Relaxed point defects in Ga3S3As (Pc)

Each is one defect in a periodic cell, named by the atoms that it adds and removes. Nearby atoms may have rearranged, and its site needn't be the most stable one. Unless it was free, the lattice is the bulk crystal's, which may come from another functional.

Ga in place of one S atom (As8Ga25S23, charge +5), relaxed in r2SCAN+rVV10:
56
Lattice="4.4818 -7.6101 6.1963 4.4818 7.6101 6.1963 -4.2009 0 12.3692" pbc="T T T"
S 0.019 -0.929 2.337
Ga 2.222 -0.884 3.175
As 2.388 -4.727 5.383
As 2.33 2.871 5.449
S 2.359 -0.853 5.457
S -1.075 0.927 5.618
Ga 1.247 -2.746 6.126
Ga 1.185 0.933 6.261
S 4.558 -0.943 8.318
As 1.214 -2.731 8.528
S 1.218 0.904 8.538
S 4.507 2.771 8.483
Ga 0.131 2.816 9.186
Ga 6.558 -0.879 9.3
Ga -0.165 -0.841 9.265
Ga 3.544 4.655 9.33
Ga 3.305 -2.191 9.535
Ga 3.163 -7.177 9.679
S 0.201 -0.864 11.561
S 6.855 -0.866 11.595
As 0.295 2.832 11.581
S 3.528 4.835 11.62
S 3.476 -2.684 11.726
S 3.514 0.903 11.665
S -3.174 0.834 11.992
Ga -0.97 -2.7 12.255
Ga 5.708 -2.704 12.308
Ga 5.62 0.95 12.251
Ga 2.415 -4.623 12.412
Ga -0.979 0.954 12.371
Ga 2.613 2.805 12.374
S 2.395 -0.803 14.589
S 2.404 -4.758 14.707
As -0.853 -2.805 14.653
As 5.756 -2.785 14.709
S -0.677 0.827 14.711
S 5.718 0.921 14.736
S 2.44 2.836 14.694
S 2.278 6.809 14.665
Ga 1.497 -2.672 15.337
Ga 1.514 4.875 15.412
Ga 4.359 -0.97 15.532
Ga -1.426 2.757 15.508
Ga 4.578 2.908 15.481
S 1.428 -2.728 17.687
S 1.329 0.922 17.745
S 4.689 -0.85 17.802
As 4.638 2.851 17.846
S 1.332 4.864 17.756
Ga 0.576 -4.785 17.931
Ga 3.626 -2.791 18.434
Ga 0.511 2.82 18.518
Ga 3.358 0.904 18.595
As 3.662 -2.762 20.831
S 3.629 0.902 20.903
Ga 2.492 2.787 21.54

Ga in place of one S atom (As8Ga25S23, charge -1), loosely relaxed in r2SCAN+rVV10:
56
Lattice="4.4818 -7.6101 6.1963 4.4818 7.6101 6.1963 -4.2009 0 12.3692" pbc="T T T"
S 0.073 -0.896 2.287
Ga 2.152 -0.956 3.083
S 2.283 -0.875 5.412
As 2.449 2.888 5.488
Ga 1.09 0.999 6.093
Ga 1.219 -2.802 6.15
Ga 4.541 -5.199 6.499
S 1.12 0.871 8.415
S 4.517 2.817 8.549
As 1.241 -2.764 8.557
S 4.406 -0.912 8.559
As 1.306 4.809 8.552
Ga 4.412 -4.984 8.954
Ga -0.153 -0.923 9.234
Ga 0.138 2.792 9.21
Ga 6.473 -0.974 9.301
Ga 6.688 2.742 9.263
Ga 3.638 4.851 9.282
Ga 3.571 -2.806 9.438
S 3.624 -6.304 11.112
S -3.09 0.815 11.493
As 0.24 -4.815 11.613
S 0.193 -0.891 11.551
S 6.715 -0.859 11.631
S 3.336 0.936 11.599
As 0.197 2.813 11.619
As 6.807 2.783 11.637
S 3.502 4.852 11.61
S 3.41 -2.57 11.811
Ga 2.575 -4.648 12.317
Ga -0.879 -2.784 12.291
Ga 5.646 -2.765 12.335
Ga 5.408 0.945 12.349
Ga 2.52 2.851 12.345
Ga -1.09 0.868 12.404
S 2.448 -4.872 14.64
S 2.283 6.731 14.629
As -0.805 -2.899 14.705
S -0.693 0.771 14.702
S 5.612 0.882 14.695
S 2.395 2.833 14.681
S 2.327 -0.993 14.837
As -0.889 4.709 14.751
Ga 4.583 2.825 15.396
Ga 1.441 4.841 15.425
Ga 4.412 -0.95 15.537
Ga -1.936 2.607 15.451
Ga 1.482 -2.911 15.573
S 1.342 0.966 17.791
S 1.416 4.836 17.781
S 1.293 -3.026 17.877
S 4.618 -0.923 17.86
Ga 3.466 -2.826 18.54
Ga 3.386 0.901 18.612
Ga 0.513 2.848 18.615
S 3.569 0.835 20.923

Ga in place of one S atom (As8Ga25S23, charge -3), loosely relaxed in r2SCAN+rVV10:
56
Lattice="4.4818 -7.6101 6.1963 4.4818 7.6101 6.1963 -4.2009 0 12.3692" pbc="T T T"
Ga 1.738 2.72 2.79
Ga 2.125 -0.903 3.084
As 2.354 2.87 5.293
S 2.246 -0.862 5.415
As 2.471 -4.789 5.486
Ga 1.227 -2.823 6.159
Ga 1.084 1.018 6.191
Ga 4.789 -4.926 6.675
S 1.197 0.905 8.527
S 4.511 2.781 8.491
As 1.278 4.81 8.539
S 4.517 6.622 8.476
As 1.385 -2.754 8.558
S 4.451 -0.938 8.635
Ga 3.903 -5.733 8.987
Ga 3.949 -3.15 9.137
Ga -0.074 -0.95 9.231
Ga 6.535 -0.945 9.29
Ga 0.128 2.806 9.255
Ga 6.67 2.774 9.304
Ga 3.604 4.766 9.282
As 0.253 -4.773 11.624
S 0.187 -0.885 11.568
S 3.437 0.978 11.592
S 3.503 4.833 11.602
S 3.428 -6.632 11.69
S 3.463 -2.715 11.667
S 6.756 -0.865 11.651
As 0.216 2.832 11.66
Ga -0.902 -2.768 12.311
Ga 5.644 -2.793 12.308
Ga 2.585 -4.673 12.4
Ga -1.113 0.873 12.4
Ga 5.52 0.987 12.351
Ga 2.543 2.844 12.366
S 2.339 6.722 14.648
S 2.425 -4.789 14.717
As -0.825 -2.852 14.722
S 2.345 -0.92 14.662
S -0.818 0.847 14.683
S 5.595 0.881 14.715
S 2.436 2.858 14.701
As -0.884 4.717 14.757
Ga 4.64 2.892 15.395
Ga 1.435 4.859 15.431
Ga 1.496 -2.782 15.519
Ga 4.372 -0.934 15.5
S 1.391 -6.636 17.679
S 1.385 -2.815 17.792
S 4.64 -0.856 17.811
S 1.345 0.976 17.773
S 1.397 4.835 17.779
Ga 3.522 -2.754 18.549
Ga 0.402 2.841 18.542
Ga 3.385 0.957 18.606
S 3.597 0.892 20.914

Ga in place of one S atom (As8Ga25S23, charge +2, atomic moments summing to 0.7 μB), relaxed in r2SCAN+rVV10:
56
Lattice="4.4818 -7.6101 6.1963 4.4818 7.6101 6.1963 -4.2009 0 12.3692" pbc="T T T"
Ga 2.091 -0.886 3.176
As 2.327 -4.708 5.473
S 1.934 -0.678 5.472
As 2.267 2.832 5.5
Ga 1.137 -2.719 6.19
Ga 0.567 1.163 6.208
S 4.502 -0.934 8.49
S 1.106 0.888 8.479
S 4.439 6.674 8.505
S 4.525 -4.79 8.553
As 1.258 -2.786 8.592
S 4.514 2.798 8.555
As 1.234 4.78 8.566
Ga 6.545 -0.906 9.339
Ga 0.096 2.769 9.303
Ga 3.516 4.723 9.349
Ga 3.559 -2.718 9.359
Ga -0.096 -0.907 9.356
Ga 3.445 -6.748 9.758
As 0.376 -4.878 11.704
S 3.48 -2.831 11.665
S 0.19 -0.883 11.663
S 6.8 -0.842 11.658
S -3.184 0.84 11.672
S 3.45 0.874 11.66
As 0.229 2.786 11.697
S 3.433 4.8 11.658
Ga 5.682 -2.72 12.344
Ga 5.531 0.96 12.35
Ga 2.785 -4.964 12.419
Ga -0.818 -2.83 12.36
Ga -1.109 0.893 12.429
Ga 2.556 2.753 12.427
S 2.382 -0.906 14.726
S 2.351 6.678 14.712
S 2.408 -4.838 14.757
As -0.834 -2.805 14.773
S -0.873 0.887 14.76
S 5.699 0.88 14.758
S 2.445 2.756 14.759
As -0.811 4.798 14.77
Ga 1.512 -2.793 15.491
Ga -1.922 2.796 15.475
Ga 4.61 2.83 15.507
Ga 1.518 4.779 15.495
Ga 4.4 -0.974 15.588
S 1.396 -2.814 17.836
S 1.344 0.864 17.823
S 1.451 4.7 17.834
S 4.69 -0.891 17.881
Ga 0.466 -4.836 18.494
Ga 3.589 -2.804 18.566
Ga 3.397 0.908 18.639
Ga 0.441 2.724 18.584
S 3.61 0.897 20.963
Ga 2.502 2.789 21.633

Ga in place of one S atom (As8Ga25S23, charge +4, atomic moments summing to 0.6 μB), relaxed in r2SCAN+rVV10:
56
Lattice="4.4818 -7.6101 6.1963 4.4818 7.6101 6.1963 -4.2009 0 12.3692" pbc="T T T"
S 0.072 -0.935 2.3
Ga 2.204 -0.923 3.156
As 2.364 -4.74 5.403
S 2.339 -0.844 5.453
S -1.084 0.896 5.477
As 2.306 2.847 5.484
Ga 1.243 -2.737 6.128
Ga 1.089 0.916 6.251
S 4.534 -0.976 8.34
As 1.196 -2.755 8.535
S 1.192 0.883 8.534
S 4.505 2.825 8.506
As 1.291 4.825 8.536
Ga 0.142 2.811 9.196
Ga 3.597 -6.576 9.336
Ga -0.175 -0.862 9.279
Ga 6.537 -0.887 9.316
Ga 3.566 4.759 9.354
Ga 3.3 -2.264 9.54
S 0.182 -0.87 11.577
S 6.818 -0.867 11.612
S 3.508 0.929 11.601
As 0.282 2.832 11.594
S 3.462 -2.729 11.736
S 3.518 4.847 11.651
S -3.175 0.839 11.948
Ga -0.964 -2.731 12.267
Ga 5.695 -2.717 12.333
Ga 5.578 0.945 12.325
Ga 2.45 -4.723 12.397
Ga -0.989 0.953 12.395
Ga 2.608 2.803 12.366
S 2.429 -0.787 14.643
S 2.421 -4.777 14.704
As -0.816 -2.825 14.664
S -0.709 0.832 14.733
S 5.743 0.926 14.722
S 2.432 2.798 14.688
S 2.259 6.76 14.684
Ga 1.536 -2.686 15.325
Ga 1.492 4.817 15.425
Ga -1.557 2.741 15.516
Ga 4.583 2.849 15.458
Ga 4.43 -0.939 15.55
S 1.42 -2.731 17.681
S 4.687 -0.855 17.838
S 1.316 0.911 17.777
As 4.651 2.835 17.837
S 1.333 4.839 17.762
Ga 0.549 -4.778 17.952
Ga 3.609 -2.785 18.448
Ga 0.491 2.808 18.542
Ga 3.358 0.905 18.602
As 3.627 -2.784 20.851
S 3.611 0.893 20.918
Ga 2.49 2.789 21.557

Ga in place of one S atom (As8Ga25S23, charge -2, atomic moments summing to 0.6 μB), loosely relaxed in r2SCAN+rVV10:
56
Lattice="4.4818 -7.6101 6.1963 4.4818 7.6101 6.1963 -4.2009 0 12.3692" pbc="T T T"
S 0.019 -0.91 2.322
Ga 1.72 2.859 2.724
Ga 2.124 -0.874 3.097
As 2.335 2.878 5.256
S 2.272 -0.857 5.424
As 2.48 -4.803 5.494
Ga 1.268 -2.819 6.172
Ga 1.09 1.016 6.167
S 1.206 0.903 8.498
S 4.503 2.827 8.482
As 1.401 -2.785 8.577
S 4.464 -1.037 8.596
As 1.278 4.812 8.557
Ga 3.778 -5.698 8.925
Ga 0.135 2.795 9.248
Ga -0.03 -0.949 9.256
Ga 6.541 -0.935 9.298
Ga 6.667 2.796 9.297
Ga 3.603 4.81 9.303
Ga 3.883 -3.125 9.364
S -3.046 0.895 11.433
S 3.455 -6.584 11.567
As 0.237 -4.782 11.634
S 0.225 -0.895 11.591
S 6.755 -0.87 11.648
S 3.442 0.967 11.575
S 3.54 4.828 11.628
S 3.448 -2.695 11.734
As 0.226 2.833 11.652
Ga -0.904 -2.767 12.311
Ga 5.663 -2.796 12.334
Ga 5.515 0.975 12.346
Ga 2.563 -4.692 12.411
Ga -1.075 0.867 12.393
Ga 2.556 2.837 12.359
S 2.396 6.699 14.634
S 2.424 -4.817 14.72
As -0.838 -2.828 14.723
S 2.318 -0.94 14.698
S -0.9 0.931 14.693
S 5.587 0.875 14.71
S 2.433 2.836 14.697
As -0.856 4.761 14.743
Ga 4.622 2.876 15.407
Ga 1.467 4.85 15.428
Ga 1.478 -2.816 15.531
Ga 4.359 -0.939 15.505
S 1.374 -2.878 17.813
S 4.633 -0.858 17.81
S 1.324 0.957 17.786
S 1.398 4.845 17.772
Ga 3.526 -2.757 18.538
Ga 0.398 2.846 18.513
Ga 3.367 0.946 18.607
Ga 0.634 -5.044 18.946
S 3.579 0.907 20.918

S in place of one As atom (As15Ga48S49, charge +1), relaxed in r2SCAN+rVV10:
112
Lattice="4.2009 7.6101 -12.3692 -4.2009 7.6101 12.3692 13.1645 7.6101 0.0234" pbc="T T T"
S 4.195 6.689 -10.054
As 14.161 12.4 -9.983
Ga 6.428 10.411 -9.333
Ga 9.932 12.41 -9.285
Ga 12.827 14.293 -9.224
S 3.213 8.61 -7.05
S 9.676 8.563 -6.981
S 3.186 4.822 -6.949
S 6.492 6.76 -6.901
S 6.538 10.448 -6.911
S 9.738 12.452 -6.943
S 13.042 14.347 -6.9
Ga 2.27 10.426 -6.177
Ga 8.904 10.445 -6.16
Ga 11.951 12.448 -6.199
Ga 5.375 12.46 -6.193
Ga 5.181 8.484 -6.12
Ga 11.776 16.149 -6.125
S 2.111 6.69 -3.88
S 8.681 6.676 -3.87
S 2.137 10.394 -3.857
S 8.695 10.404 -3.856
S 8.687 14.296 -3.879
As 5.48 4.782 -3.804
S 5.447 8.503 -3.833
As 5.492 12.378 -3.802
As 12.05 12.4 -3.795
S 12.006 16.096 -3.807
Ga 1.23 4.809 -3.109
Ga 4.311 10.385 -3.114
Ga 10.91 10.383 -3.115
Ga 1.221 12.417 -3.095
Ga 7.824 12.436 -3.071
Ga 4.138 14.307 -3.053
Ga 10.907 17.996 -3.112
Ga 4.152 6.673 -3.045
Ga 10.729 14.307 -3.035
S 1.087 4.823 -0.77
S 7.68 4.829 -0.754
S 1.05 8.541 -0.79
S 7.632 8.549 -0.788
S 1.087 12.434 -0.765
S 7.632 16.152 -0.773
S 4.368 6.734 -0.717
S 10.958 6.746 -0.719
As 4.426 10.437 -0.712
As 11.005 10.431 -0.701
S 7.68 12.437 -0.748
S 4.372 14.348 -0.725
S 10.951 14.353 -0.715
As 11.006 18.05 -0.706
Ga 0.187 2.802 -0.017
Ga 3.267 4.827 -0.033
Ga 3.088 8.538 0.044
Ga 0.175 10.417 -0.011
Ga 6.764 10.42 0.005
Ga 3.267 12.449 -0.03
Ga 9.868 12.451 -0.015
Ga 6.771 18.035 -0.003
Ga 9.865 20.063 -0.022
Ga 9.672 8.53 0.053
Ga 3.109 16.158 0.057
Ga 9.676 16.153 0.055
S 0.045 2.801 2.345
S -0.002 6.703 2.294
S 6.577 6.687 2.322
S 0.038 10.402 2.322
S 6.624 10.401 2.335
S 6.573 14.295 2.312
S 6.626 18.007 2.332
As 3.383 4.803 2.402
S 3.317 8.491 2.369
S 9.897 8.484 2.376
As 3.377 12.403 2.38
As 9.952 12.402 2.396
S 3.32 16.112 2.416
S 9.902 16.095 2.378
Ga -0.877 4.831 3.065
Ga 2.034 6.706 3.13
Ga 2.215 10.394 3.062
Ga 8.806 10.386 3.072
Ga -0.873 12.412 3.086
Ga 5.715 12.415 3.096
Ga 2.036 14.289 3.137
Ga 8.617 14.307 3.142
Ga 8.813 18 3.067
S -0.968 4.804 5.406
S -1.049 8.534 5.405
S 5.537 8.549 5.404
S 5.571 12.431 5.427
S 2.287 6.713 5.457
As 2.326 10.437 5.471
As 8.911 10.439 5.48
S 8.823 14.365 5.466
As 8.89 18.048 5.477
Ga 0.994 8.537 6.238
Ga -1.929 10.413 6.18
Ga 4.663 10.42 6.192
Ga 1.168 12.444 6.162
Ga 7.753 12.45 6.165
Ga 7.544 16.157 6.226
S -2.098 6.672 8.475
S -2.069 10.398 8.513
S 4.522 10.398 8.522
S 7.784 16.094 8.542
S 1.222 8.485 8.556
As 7.856 12.396 8.57
Ga 0.114 10.385 9.247
Ga 3.616 12.409 9.284
Ga 6.523 14.292 9.332
S -3.139 8.526 11.607
As 0.231 10.44 11.657
